Relaxed crystal structures

Bi2CdO4 (I41/amd), relaxed in HSE06:
{"group": "I4_1/amd", "origin": 2, "cell": {"a": 14.76, "c": 9.328}, "sites": [["Bi", "16g", 0.161, 0.411, 0.875], ["Bi", "16h", 0, 0.1104, 0.2275], ["Cd", "16f", 0.3906, 0, 0], ["O", "16g", 0.3959, 0.6459, 0.875], ["O", "16h", 0, 0.0145, 0.6795], ["O", "32i", 0.1579, 0.0518, 0.118]]}
